Relaxed structures from a DFT study of these cases:
- an O vacancy near the interface of amorphous Al2O3 on bixbyite In2O3(001)
- an O vacancy with added F near the interface of amorphous Al2O3 on bixbyite In2O3(001)

They can include metastable forms and reference structures, such as a clean host or a free molecule. Learned potentials proposed many of the starting structures, and made any amorphous part.

A periodic cell (Al44FIn48O138, charge +1), relaxed in r2SCAN:
231
Lattice="10.1571 0 0 0 10.1571 0 0 0 26.5713" pbc="T T T"
O 1.582 1.095 0.003
O 6.549 4.016 0.142
O 1.957 4.54 0.21
O 3.867 9.435 0.35
In 2.651 7.722 0.891
In 0.078 4.964 0.992
In 0.192 9.79 1.043
In 7.884 2.673 1.119
In 7.577 7.722 1.124
In 2.695 2.801 1.186
In 5.282 5.413 1.153
In 5.277 0.544 1.252
O 9.309 1.207 2.088
O 1.167 6.411 2.121
O 6.304 9.082 2.137
O 4.178 4.037 2.218
O 3.978 6.781 2.299
O 1.7 9.117 2.381
O 8.766 4.13 2.467
O 6.746 6.299 2.49
O 9.054 8.626 2.455
O 3.677 1.331 2.594
O 6.518 1.726 2.616
O 1.393 3.601 2.674
In 7.825 0.093 3.32
In 2.631 5.252 3.276
In 9.966 2.655 3.632
In 0.458 7.734 3.624
In 5.505 7.733 3.634
In 4.961 2.741 3.688
In 2.63 0.09 3.918
In 7.789 5.215 4.014
O 4.01 8.749 4.74
O 1.372 1.654 4.781
O 6.455 3.691 4.814
O 9.084 6.791 4.789
O 8.765 1.252 4.855
O 3.624 4.161 4.922
O 1.714 6.346 4.873
O 6.818 9.137 4.851
O 4.385 1.308 5.23
O 6.296 6.431 5.221
O 1.239 9.098 5.184
O 9.228 4.006 5.256
In 2.396 2.853 6.144
In 0.139 0.464 6.229
In 7.781 2.669 6.214
In 5.202 4.906 6.205
In 0.115 5.613 6.21
In 7.756 7.739 6.216
In 2.674 7.777 6.189
In 5.319 9.854 6.261
O 4.251 2.066 6.504
O 6.493 1.24 7.198
O 4.047 6.394 7.209
O 9.188 9.085 7.187
O 1.24 4.138 7.283
O 6.684 4.072 7.547
O 3.657 9.185 7.526
O 1.649 1.307 7.576
O 9.129 1.745 7.643
O 8.701 6.314 7.562
O 1.286 6.889 7.619
O 6.439 8.662 7.668
F 3.977 3.874 8.059
In 7.812 0.134 8.442
In 2.538 5.414 8.546
In 5.631 2.596 8.764
In 0.472 2.695 8.818
In 4.856 7.78 8.785
In 9.928 7.787 8.804
In 2.684 0.192 9.068
In 7.728 5.226 9.104
O 4.029 1.754 9.893
O 9.091 3.673 9.886
O 6.404 6.809 9.869
O 1.339 8.776 9.89
O 6.819 1.247 9.975
O 1.676 4.157 10.015
O 3.619 6.435 10.01
O 8.738 9.202 9.974
O 6.351 4.039 10.3
O 9.176 6.43 10.338
O 4.088 9.185 10.306
O 1.274 1.375 10.369
In 5.188 0.541 11.347
In 7.782 2.722 11.31
In 5.257 5.604 11.312
In 7.725 7.788 11.322
In 2.691 7.878 11.345
In 0.135 10.01 11.336
In 2.686 2.703 11.354
In 0.118 4.899 11.35
O 4.128 4.056 12.182
O 6.28 9.14 12.245
O 9.187 1.388 12.387
O 1.23 6.46 12.353
O 6.413 1.829 12.642
O 6.804 6.364 12.637
O 8.748 4.132 12.677
O 4.032 6.897 12.704
O 9.102 8.776 12.667
O 1.685 9.226 12.686
O 3.621 1.333 12.844
O 1.361 3.67 12.774
In 7.677 0.151 13.44
In 2.724 5.3 13.406
In 0.411 7.755 13.841
In 4.926 2.777 13.864
In 9.991 2.757 13.956
In 5.503 7.769 13.964
In 7.882 5.335 14.201
In 2.549 0.116 14.309
O 3.864 4.321 14.835
O 8.928 7.007 14.917
O 6.974 8.99 14.889
O 4.151 9.095 15.019
O 1.068 1.465 15.122
O 6.726 3.606 15.087
O 8.682 1.155 15.206
O 5.802 1.293 15.192
O 6.107 6.181 15.289
O 2.116 6.333 15.251
O 9.367 4.197 15.39
O 1.107 8.957 15.454
Al 7.259 2.036 15.796
Al 7.996 8.113 15.956
Al 4.768 0.212 16.084
Al 10.138 0.216 16.122
O 3.34 1.228 16.312
Al 6.013 4.752 16.266
Al 3.096 4.992 16.308
O 1.642 3.938 16.468
Al 1.723 7.369 16.682
Al 1.908 2.149 16.785
Al 0.084 4.815 16.781
O 9.127 9.095 16.934
O 4.634 4.108 17.166
O 0.184 6.546 17.262
O 7.471 4.898 17.387
O 7.044 7.649 17.357
O 5.641 9.996 17.533
O 0.607 1.131 17.566
O 7.331 2.113 17.559
O 3.037 6.266 17.602
O 1.443 8.591 18.002
Al 8.021 3.516 18.436
O 9.792 3.995 18.396
Al 7.468 6.33 18.396
Al 9.847 8.143 18.35
O 2.418 2.829 18.543
Al 5.869 8.441 18.487
Al 4.144 3.239 18.612
Al 6.53 0.882 18.715
O 4.186 8.232 18.959
O 5.95 6.516 19.243
Al 0.727 0.727 19.302
Al 3.79 6.428 19.31
Al 2.579 8.775 19.313
O 5.001 1.838 19.391
O 8.776 6.978 19.433
Al 1.092 3.603 19.495
O 6.828 9.439 19.577
O 9.733 9.528 19.638
O 6.903 3.939 19.714
O 4.199 4.597 19.721
O 2.425 0.298 19.794
O 7.702 1.472 20.034
O 2.188 7.267 20.124
O 0.269 2.192 20.227
Al 5.898 5.298 20.61
O 1.816 4.732 20.653
Al 8.216 9.879 20.666
Al 3.932 1.023 20.782
Al 6.494 2.581 20.921
O 4.376 6.361 21.206
Al 8.499 6.837 21.241
O 3.092 2.443 21.545
Al 3.623 4.236 21.51
Al 1.55 6.327 21.457
O 5.551 1.224 21.741
Al 9.312 2.3 21.658
O 7.253 5.732 21.7
O 5.439 3.942 21.791
O 7.851 8.417 21.797
O 3.733 9.497 21.781
O 9.143 0.559 22.047
O 9.996 6.181 21.958
O 7.783 2.999 22.094
Al 3.997 7.739 22.219
O 0.219 3.402 22.604
O 2.355 7.312 22.758
Al 1.904 2.814 22.937
O 1.472 0.945 22.96
Al 6.902 4.24 23.081
O 2.813 4.477 23.098
Al 2.924 10.153 23.201
Al 6.919 8.316 23.347
Al 10.146 0.055 23.404
Al 9.94 4.992 23.373
Al 5.71 1.191 23.486
O 5.201 7.767 23.53
O 0.104 8.544 23.929
O 6.879 10.029 23.994
O 4.089 0.918 24.138
O 8.41 4.699 24.131
O 6.154 2.735 24.171
O 6.09 5.396 24.158
O 7.938 7.382 24.415
O 0.872 5.847 24.509
Al 1.739 7.646 24.479
O 2.503 9.296 24.631
O 1.714 3.005 24.715
O 9.481 1.013 24.801
Al 4.846 6.393 24.896
Al 2.419 4.786 25.037
Al 7.48 5.8 25.237
Al 7.905 0.337 25.384
O 3.138 6.788 25.36
Al 9.437 7.764 25.375
Al 0.461 2.181 25.609
Al 5.324 3.235 25.636
O 4.211 4.617 25.588
Al 3.215 0.428 25.75
O 6.048 6.768 26.275
O 0.867 8.039 26.3
O 8.595 9.127 26.308
O 6.922 1.169 26.517
O 4.228 1.97 26.461
O 8.79 6.327 26.512
O 9.591 3.188 26.56

A periodic cell (Al44FIn48O138, charge +1), relaxed in r2SCAN:
231
Lattice="10.1571 0 0 0 10.1571 0 0 0 26.5713" pbc="T T T"
O 6.529 4.002 0.133
O 1.948 4.523 0.211
O 3.856 9.42 0.324
In 2.641 7.714 0.884
In 0.067 4.961 0.981
In 0.181 9.782 1.045
In 7.855 2.663 1.105
In 7.561 7.712 1.113
In 5.253 0.54 1.23
In 2.689 2.793 1.194
In 5.268 5.382 1.167
O 9.265 1.198 2.068
O 1.156 6.396 2.116
O 6.282 9.072 2.115
O 4.178 4.013 2.271
O 3.966 6.763 2.288
O 8.736 4.13 2.446
O 1.692 9.101 2.375
O 3.637 1.312 2.521
O 6.731 6.294 2.486
O 9.035 8.619 2.452
O 6.476 1.715 2.619
O 1.386 3.592 2.701
In 7.786 0.086 3.3
In 2.63 5.236 3.278
In 9.9 2.655 3.594
In 0.45 7.721 3.614
In 5.486 7.735 3.616
In 4.901 2.637 3.754
In 2.646 0.074 3.913
In 7.777 5.214 4.003
O 1.222 1.571 4.678
O 3.987 8.692 4.736
O 6.42 3.676 4.819
O 9.075 6.79 4.785
O 6.744 9.184 4.848
O 8.674 1.254 4.851
O 1.719 6.318 4.867
O 3.647 4.119 4.988
O 4.008 1.317 5.248
O 9.198 4.004 5.237
O 6.309 6.446 5.199
O 1.222 9.058 5.178
In 2.415 2.686 5.928
In 0.078 0.428 6.168
In 7.754 2.683 6.215
In 5.253 4.938 6.192
In 0.121 5.579 6.191
In 2.662 7.765 6.18
In 7.723 7.771 6.191
In 5.191 9.978 6.197
O 6.295 1.372 7.218
O 1.309 4.061 7.176
O 4.08 6.4 7.218
O 9.143 9.091 7.166
O 1.629 1.219 7.495
O 8.718 6.349 7.542
O 3.628 9.183 7.53
O 9.084 1.719 7.622
O 6.773 4.122 7.569
O 1.287 6.86 7.607
O 6.391 8.751 7.613
F 3.499 2.634 7.82
O 4.177 3.953 8.047
In 7.754 0.136 8.403
In 2.539 5.401 8.508
In 0.5 2.679 8.733
In 4.871 7.802 8.767
In 9.931 7.801 8.771
In 5.774 2.655 8.921
In 2.692 0.175 9.08
In 7.795 5.254 9.107
O 6.428 6.829 9.846
O 9.149 3.658 9.864
O 1.345 8.762 9.878
O 8.742 9.206 9.94
O 6.909 1.236 10.013
O 4.118 1.739 9.994
O 1.714 4.128 9.969
O 3.634 6.425 9.989
O 1.307 1.372 10.319
O 9.218 6.433 10.33
O 4.104 9.179 10.309
O 6.456 4.08 10.373
In 7.871 2.717 11.344
In 0.169 4.889 11.321
In 5.28 5.632 11.309
In 7.753 7.794 11.307
In 2.706 7.864 11.33
In 0.154 10.006 11.307
In 5.215 0.523 11.389
In 2.721 2.695 11.351
O 4.165 4.063 12.173
O 1.26 6.452 12.342
O 6.312 9.133 12.254
O 9.252 1.384 12.4
O 6.837 6.373 12.629
O 9.129 8.776 12.648
O 6.466 1.826 12.653
O 8.809 4.143 12.678
O 4.058 6.905 12.698
O 1.708 9.226 12.67
O 1.401 3.666 12.755
O 3.646 1.335 12.87
In 7.72 0.145 13.445
In 2.758 5.301 13.399
In 0.435 7.753 13.827
In 4.959 2.781 13.86
In 10.039 2.767 13.965
In 5.53 7.771 13.965
In 7.909 5.336 14.193
In 2.566 0.108 14.307
O 3.89 4.323 14.831
O 8.952 7.01 14.907
O 7.001 8.99 14.89
O 4.172 9.093 15.017
O 1.091 1.462 15.126
O 6.751 3.605 15.081
O 8.705 1.153 15.207
O 5.817 1.295 15.197
O 2.132 6.331 15.243
O 6.133 6.178 15.28
O 9.387 4.197 15.389
O 1.122 8.956 15.444
Al 7.279 2.033 15.793
Al 8.018 8.106 15.956
Al 4.783 0.211 16.084
Al 10.154 0.211 16.122
O 3.356 1.22 16.323
Al 6.031 4.749 16.259
Al 3.112 4.987 16.304
O 1.659 3.932 16.461
Al 1.736 7.363 16.677
Al 1.925 2.142 16.79
Al 0.101 4.81 16.784
O 9.145 9.089 16.933
O 4.651 4.106 17.161
O 0.197 6.54 17.259
O 7.486 4.893 17.383
O 7.059 7.643 17.353
O 5.655 9.988 17.531
O 0.618 1.127 17.565
O 7.347 2.107 17.556
O 3.047 6.26 17.596
O 1.456 8.587 17.995
Al 8.032 3.51 18.436
O 9.804 3.989 18.395
Al 7.479 6.324 18.395
Al 9.86 8.136 18.351
O 2.429 2.827 18.541
Al 5.88 8.432 18.485
Al 4.157 3.236 18.606
Al 6.541 0.875 18.711
O 4.194 8.225 18.955
O 5.961 6.512 19.239
Al 0.733 0.72 19.301
Al 3.794 6.423 19.307
Al 2.589 8.771 19.309
O 5.012 1.834 19.385
O 8.787 6.971 19.432
Al 1.101 3.594 19.497
O 6.838 9.432 19.574
O 9.742 9.52 19.637
O 6.91 3.934 19.708
O 4.206 4.594 19.715
O 2.432 0.294 19.787
O 7.71 1.467 20.031
O 2.188 7.262 20.116
O 0.274 2.185 20.224
Al 5.901 5.292 20.605
O 1.824 4.727 20.65
Al 8.222 9.87 20.665
Al 3.936 1.018 20.776
Al 6.496 2.574 20.915
O 4.378 6.356 21.2
Al 8.5 6.829 21.239
O 3.091 2.436 21.537
Al 3.623 4.228 21.506
Al 1.548 6.322 21.45
O 5.551 1.215 21.733
Al 9.31 2.291 21.652
O 7.253 5.725 21.697
O 5.439 3.934 21.783
O 7.851 8.408 21.794
O 3.73 9.486 21.772
O 9.142 0.552 22.043
O 9.995 6.172 21.954
O 7.782 2.991 22.09
Al 3.994 7.729 22.218
O 0.217 3.397 22.594
O 2.352 7.302 22.753
O 1.465 0.939 22.948
Al 1.901 2.805 22.933
Al 6.897 4.231 23.077
O 2.816 4.462 23.097
Al 2.916 10.143 23.187
Al 6.913 8.307 23.342
Al 10.142 0.048 23.403
Al 9.934 4.981 23.368
Al 5.703 1.18 23.479
O 5.196 7.758 23.529
O 0.093 8.533 23.922
O 6.872 10.021 23.986
O 4.08 0.907 24.122
O 8.404 4.691 24.127
O 6.144 2.726 24.16
O 6.08 5.384 24.154
O 7.927 7.373 24.413
O 0.867 5.833 24.504
Al 1.73 7.637 24.474
O 2.486 9.291 24.616
O 1.7 2.997 24.709
O 9.471 1.007 24.794
Al 4.837 6.381 24.9
Al 2.409 4.774 25.034
Al 7.469 5.791 25.233
Al 7.896 0.328 25.378
O 3.128 6.782 25.356
Al 9.427 7.758 25.371
Al 0.449 2.174 25.608
Al 5.306 3.227 25.62
O 4.199 4.612 25.587
Al 3.197 0.423 25.738
O 6.038 6.745 26.279
O 0.856 8.028 26.292
O 8.586 9.12 26.302
O 4.209 1.968 26.435
O 6.906 1.157 26.507
O 8.781 6.319 26.506
O 1.563 1.082 26.566
O 9.576 3.18 26.56

A periodic cell (Al44FIn48O138, charge +1), relaxed in r2SCAN:
231
Lattice="10.1571 0 0 0 10.1571 0 0 0 26.5713" pbc="T T T"
O 6.517 4.012 0.114
O 2.003 4.545 0.272
O 3.885 9.462 0.34
In 2.678 7.762 0.915
In 0.089 4.958 1.023
In 0.209 9.827 1.038
In 7.888 2.682 1.101
In 7.591 7.75 1.113
In 5.297 0.567 1.237
In 2.711 2.734 1.169
In 5.369 5.413 1.216
O 9.307 1.23 2.083
O 1.175 6.418 2.128
O 6.304 9.09 2.126
O 4.239 3.984 2.198
O 4.021 6.769 2.26
O 1.709 9.162 2.401
O 3.678 1.315 2.55
O 8.755 4.14 2.475
O 6.787 6.34 2.515
O 9.058 8.654 2.453
O 6.51 1.739 2.623
O 1.38 3.524 2.598
In 2.68 5.153 3.117
In 7.822 0.118 3.305
In 0.463 7.771 3.614
In 5.479 7.775 3.634
In 9.947 2.688 3.651
In 4.926 2.653 3.766
In 2.643 0.151 3.973
In 7.811 5.252 4.033
O 2.166 6.655 4.652
O 1.29 1.696 4.798
O 6.438 3.712 4.811
O 1.364 5.411 4.836
O 9.123 6.841 4.842
O 3.999 8.758 4.777
O 6.764 9.227 4.848
O 8.711 1.272 4.866
O 3.707 4.117 4.934
O 6.32 6.493 5.211
O 1.218 9.124 5.222
O 4.043 1.364 5.312
O 9.126 4.002 5.299
In 2.553 2.755 6.117
In 0.112 0.508 6.221
In 7.712 2.681 6.221
In 5.227 4.981 6.164
In 7.737 7.836 6.188
In 5.21 9.992 6.2
In 2.657 7.884 6.305
In 10.119 5.519 6.376
O 6.295 1.379 7.216
O 4.04 6.381 7.249
O 9.158 9.133 7.199
O 1.265 4.05 7.298
O 1.708 1.308 7.563
O 6.649 4.14 7.58
O 8.617 6.388 7.603
O 1.251 6.852 7.596
O 6.385 8.765 7.627
O 3.652 9.226 7.588
O 9.077 1.743 7.65
F 3.937 3.618 7.757
In 7.738 0.165 8.427
In 2.551 5.358 8.5
In 0.476 2.688 8.799
In 4.862 7.81 8.791
In 9.902 7.819 8.798
In 5.629 2.674 8.853
In 2.665 0.202 9.12
In 7.709 5.255 9.139
O 4.019 1.779 9.914
O 9.088 3.679 9.871
O 6.388 6.839 9.879
O 1.319 8.772 9.883
O 6.807 1.268 9.986
O 1.697 4.153 10.014
O 3.603 6.423 9.984
O 8.704 9.227 9.966
O 6.351 4.068 10.344
O 9.172 6.445 10.342
O 4.072 9.189 10.335
O 1.253 1.377 10.37
In 7.793 2.718 11.327
In 0.117 4.898 11.335
In 5.229 5.627 11.328
In 7.716 7.805 11.327
In 2.67 7.858 11.337
In 0.112 10.009 11.338
In 5.176 0.543 11.372
In 2.674 2.702 11.375
O 4.126 4.051 12.181
O 1.221 6.452 12.349
O 6.271 9.143 12.259
O 9.176 1.383 12.395
O 6.794 6.371 12.631
O 6.41 1.829 12.654
O 8.743 4.134 12.659
O 4.017 6.893 12.701
O 9.091 8.78 12.668
O 1.672 9.217 12.677
O 3.617 1.316 12.845
O 1.34 3.663 12.764
In 2.714 5.287 13.4
In 7.661 0.141 13.465
In 0.396 7.747 13.834
In 4.916 2.748 13.892
In 9.989 2.739 13.953
In 5.505 7.75 13.97
In 7.863 5.319 14.184
In 2.56 0.078 14.311
O 3.796 4.248 14.816
O 8.911 6.994 14.89
O 6.975 8.963 14.91
O 4.153 9.047 15.015
O 1.063 1.425 15.097
O 6.713 3.577 15.1
O 8.681 1.136 15.212
O 5.808 1.237 15.206
O 2.132 6.305 15.249
O 6.087 6.143 15.272
O 9.339 4.179 15.355
O 1.107 8.921 15.456
Al 7.251 2.007 15.802
Al 8.006 8.087 15.975
Al 4.783 0.139 16.104
Al 10.14 0.185 16.114
O 3.349 1.176 16.263
Al 6.039 4.744 16.288
Al 3.061 4.934 16.296
O 1.601 3.881 16.428
Al 1.921 2.102 16.744
Al 0.057 4.782 16.746
Al 1.69 7.314 16.683
O 9.142 9.073 16.943
O 4.632 4.088 17.122
O 0.128 6.516 17.213
O 7.481 4.872 17.403
O 7.072 7.597 17.371
O 0.635 1.088 17.545
O 7.307 2.063 17.562
O 2.879 6.136 17.64
O 5.589 9.893 17.589
O 1.475 8.518 18.029
O 9.777 3.939 18.338
Al 8.015 3.463 18.431
Al 7.598 6.314 18.417
Al 9.879 8.131 18.375
O 2.459 2.779 18.477
Al 4.179 3.2 18.567
Al 5.868 8.297 18.584
Al 6.524 0.81 18.721
O 4.156 8.011 18.988
Al 0.765 0.701 19.283
O 5.021 1.811 19.378
Al 1.106 3.58 19.377
Al 3.426 6.249 19.391
O 6.203 6.584 19.399
Al 2.605 8.717 19.364
O 8.909 6.947 19.459
O 6.83 9.402 19.607
O 9.755 9.528 19.622
O 6.937 3.91 19.725
O 4.294 4.568 19.658
O 2.467 0.27 19.771
O 7.731 1.446 20.03
O 0.313 2.184 20.183
O 1.895 4.832 20.321
O 2.118 7.299 20.279
Al 5.952 5.307 20.604
Al 8.247 9.832 20.663
Al 3.949 1.013 20.769
Al 6.504 2.562 20.914
O 4.308 6.269 21.213
Al 8.581 6.779 21.261
Al 3.688 4.24 21.423
O 3.116 2.469 21.523
Al 9.288 2.267 21.578
Al 1.672 6.161 21.63
O 5.556 1.214 21.726
O 7.319 5.676 21.74
O 5.456 3.938 21.789
O 7.913 8.367 21.799
O 3.754 9.489 21.764
O 9.178 0.535 22.021
O 10.065 6.111 22.006
O 7.778 2.949 22.099
Al 4.007 7.719 22.195
O 0.174 3.382 22.528
Al 1.857 2.854 22.835
O 2.539 4.671 22.75
O 2.408 7.349 22.843
O 1.502 0.97 22.955
Al 6.951 4.231 23.076
Al 2.945 10.148 23.187
Al 6.958 8.285 23.335
Al 0.015 0.068 23.394
Al 9.969 4.952 23.404
Al 5.747 1.177 23.468
O 5.234 7.733 23.491
O 0.127 8.564 23.946
O 6.912 10.01 23.976
O 4.124 0.911 24.11
O 6.187 2.716 24.159
O 8.445 4.66 24.168
O 6.134 5.38 24.164
O 7.967 7.365 24.426
Al 1.767 7.695 24.515
O 1.693 3.14 24.622
O 0.859 5.875 24.571
O 2.519 9.333 24.64
O 9.501 1.042 24.779
Al 4.853 6.364 24.877
Al 2.363 4.874 25.134
Al 7.506 5.787 25.247
O 4.147 4.587 25.35
Al 7.934 0.342 25.366
O 3.149 6.802 25.419
Al 9.466 7.758 25.38
Al 0.482 2.234 25.553
Al 5.3 3.261 25.567
Al 3.253 0.448 25.724
O 6.049 6.738 26.275
O 0.889 8.074 26.32
O 8.621 9.135 26.297
O 4.248 1.987 26.417
O 1.608 1.147 26.506
O 6.959 1.158 26.52
O 9.612 3.209 26.547
O 8.803 6.331 26.535

A periodic cell (Al44FIn48O138, charge +1), relaxed in r2SCAN:
231
Lattice="10.1571 0 0 0 10.1571 0 0 0 26.5713" pbc="T T T"
O 6.503 4.046 0.12
O 1.967 4.542 0.265
O 3.886 9.505 0.33
In 2.675 7.815 0.885
In 0.063 5.003 0.994
In 0.198 9.852 1.028
In 7.889 2.714 1.092
In 7.578 7.774 1.106
In 5.298 0.6 1.223
In 2.708 2.803 1.222
In 5.333 5.446 1.22
O 9.319 1.263 2.084
O 1.142 6.488 2.06
O 6.302 9.123 2.12
O 4.205 4.045 2.222
O 3.998 6.839 2.272
O 9.049 8.684 2.444
O 1.708 9.194 2.378
O 8.767 4.156 2.454
O 6.777 6.354 2.507
O 3.684 1.354 2.562
O 6.519 1.768 2.611
O 1.418 3.638 2.709
In 2.602 5.349 3.174
In 7.82 0.139 3.301
In 0.453 7.805 3.61
In 5.517 7.79 3.635
In 4.956 2.692 3.736
In 9.982 2.69 3.655
In 2.648 0.151 3.951
In 7.825 5.247 4.016
O 4.015 8.766 4.749
O 1.292 1.634 4.808
O 6.464 3.703 4.845
O 3.947 4.545 4.755
O 1.71 6.473 4.769
O 9.12 6.809 4.792
O 8.715 1.281 4.86
O 6.789 9.223 4.853
O 6.371 6.503 5.206
O 1.249 9.121 5.203
O 4.094 1.432 5.306
O 9.215 4.024 5.25
O 2.766 4.382 5.62
In 0.082 0.442 6.197
In 7.779 2.682 6.232
In 0.208 5.553 6.174
In 2.681 7.769 6.177
In 7.783 7.788 6.199
In 5.228 9.976 6.208
In 2.525 2.49 6.306
In 5.384 5.026 6.279
O 6.32 1.356 7.217
O 4.1 6.364 7.249
O 9.177 9.084 7.195
O 1.16 3.997 7.368
O 8.73 6.315 7.543
O 3.645 9.175 7.536
O 1.64 1.169 7.636
O 6.744 4.09 7.605
O 1.331 6.818 7.591
O 6.404 8.73 7.62
O 9.081 1.692 7.652
F 4.018 3.577 7.801
In 7.75 0.114 8.432
In 2.569 5.279 8.465
In 0.445 2.638 8.849
In 9.943 7.744 8.771
In 4.869 7.77 8.772
In 5.67 2.62 8.877
In 2.68 0.102 9.143
In 7.79 5.231 9.123
O 6.419 6.795 9.848
O 4.034 1.709 9.911
O 9.095 3.632 9.915
O 1.331 8.703 9.897
O 8.734 9.168 9.949
O 6.832 1.213 10.005
O 1.727 4.096 10.03
O 3.62 6.356 9.966
O 6.384 4.035 10.333
O 9.209 6.401 10.342
O 4.095 9.121 10.335
O 1.271 1.317 10.387
In 0.145 4.851 11.347
In 5.251 5.583 11.305
In 2.681 7.787 11.333
In 7.734 7.763 11.311
In 0.124 9.955 11.34
In 5.187 0.495 11.378
In 2.694 2.655 11.374
In 7.798 2.687 11.351
O 4.151 4.006 12.183
O 6.29 9.101 12.255
O 9.19 1.341 12.402
O 1.236 6.406 12.358
O 6.809 6.334 12.618
O 6.418 1.786 12.663
O 8.762 4.1 12.675
O 4.037 6.847 12.694
O 9.103 8.733 12.666
O 1.692 9.164 12.679
O 3.631 1.275 12.848
O 1.362 3.618 12.775
In 2.734 5.246 13.399
In 7.681 0.105 13.463
In 0.413 7.708 13.839
In 4.925 2.718 13.894
In 9.998 2.71 13.961
In 5.516 7.724 13.959
In 7.874 5.296 14.184
In 2.564 0.044 14.309
O 3.81 4.225 14.825
O 8.919 6.97 14.896
O 6.983 8.941 14.907
O 4.164 9.024 15.014
O 1.073 1.397 15.1
O 6.717 3.558 15.1
O 8.688 1.115 15.217
O 5.812 1.22 15.215
O 2.134 6.286 15.247
O 6.098 6.127 15.267
O 9.342 4.154 15.363
O 1.113 8.896 15.462
Al 7.259 1.989 15.803
Al 8.011 8.067 15.975
Al 4.785 0.12 16.105
Al 10.146 0.166 16.118
O 3.352 1.155 16.269
Al 6.041 4.728 16.283
Al 3.063 4.922 16.297
O 1.607 3.865 16.43
Al 1.927 2.086 16.746
Al 0.061 4.769 16.747
Al 1.691 7.304 16.682
O 9.145 9.056 16.945
O 4.636 4.084 17.128
O 0.132 6.502 17.217
O 7.479 4.865 17.404
O 7.069 7.59 17.371
O 0.637 1.078 17.549
O 7.31 2.055 17.565
O 2.881 6.129 17.639
O 5.59 9.888 17.594
O 1.475 8.508 18.032
O 9.776 3.933 18.341
Al 8.014 3.459 18.433
Al 7.595 6.308 18.417
Al 9.88 8.124 18.379
O 2.46 2.774 18.483
Al 4.179 3.2 18.572
Al 5.87 8.296 18.586
Al 6.522 0.81 18.723
O 4.155 8.01 18.99
Al 0.763 0.701 19.288
O 5.021 1.813 19.382
Al 1.106 3.58 19.378
Al 3.42 6.249 19.391
O 6.205 6.587 19.404
Al 2.605 8.719 19.362
O 8.906 6.945 19.461
O 6.831 9.405 19.609
O 9.755 9.526 19.627
O 6.937 3.912 19.728
O 4.292 4.573 19.661
O 2.466 0.271 19.773
O 7.729 1.451 20.038
O 0.312 2.185 20.189
O 1.89 4.84 20.317
O 2.121 7.306 20.288
Al 5.949 5.312 20.605
Al 8.246 9.836 20.665
Al 3.942 1.02 20.771
Al 6.498 2.567 20.917
O 4.305 6.274 21.219
Al 8.572 6.786 21.262
Al 3.684 4.251 21.423
O 3.111 2.481 21.519
Al 9.275 2.274 21.575
Al 1.666 6.167 21.635
O 5.547 1.225 21.732
O 7.313 5.681 21.744
O 5.45 3.946 21.792
O 7.905 8.375 21.8
O 3.748 9.503 21.773
O 9.17 0.544 22.024
O 10.059 6.122 22.008
O 7.767 2.954 22.109
Al 3.996 7.73 22.191
O 0.162 3.393 22.527
O 2.529 4.683 22.746
Al 1.846 2.865 22.825
O 1.498 0.983 22.944
O 2.401 7.361 22.851
Al 6.939 4.245 23.078
Al 2.942 0.009 23.194
Al 6.945 8.307 23.333
Al 0.014 0.084 23.392
Al 9.955 4.962 23.404
Al 5.737 1.2 23.473
O 5.221 7.753 23.492
O 0.113 8.576 23.933
O 6.902 10.033 23.976
O 4.113 0.94 24.119
O 6.173 2.74 24.167
O 8.43 4.679 24.171
O 6.115 5.396 24.166
O 7.948 7.385 24.425
Al 1.753 7.722 24.517
O 1.693 3.147 24.613
O 0.849 5.881 24.573
O 2.497 9.369 24.652
O 9.507 1.059 24.783
Al 4.837 6.391 24.876
Al 2.344 4.878 25.13
Al 7.487 5.806 25.246
Al 7.93 0.369 25.359
O 4.128 4.619 25.358
O 3.136 6.837 25.429
Al 9.448 7.785 25.37
Al 0.485 2.257 25.559
Al 5.287 3.295 25.572
Al 3.237 0.5 25.732
O 6.028 6.765 26.278
O 0.87 8.104 26.303
O 8.605 9.159 26.291
O 4.234 2.031 26.433
O 1.604 1.187 26.532
O 6.961 1.188 26.516
O 9.604 3.237 26.537
O 8.785 6.357 26.527
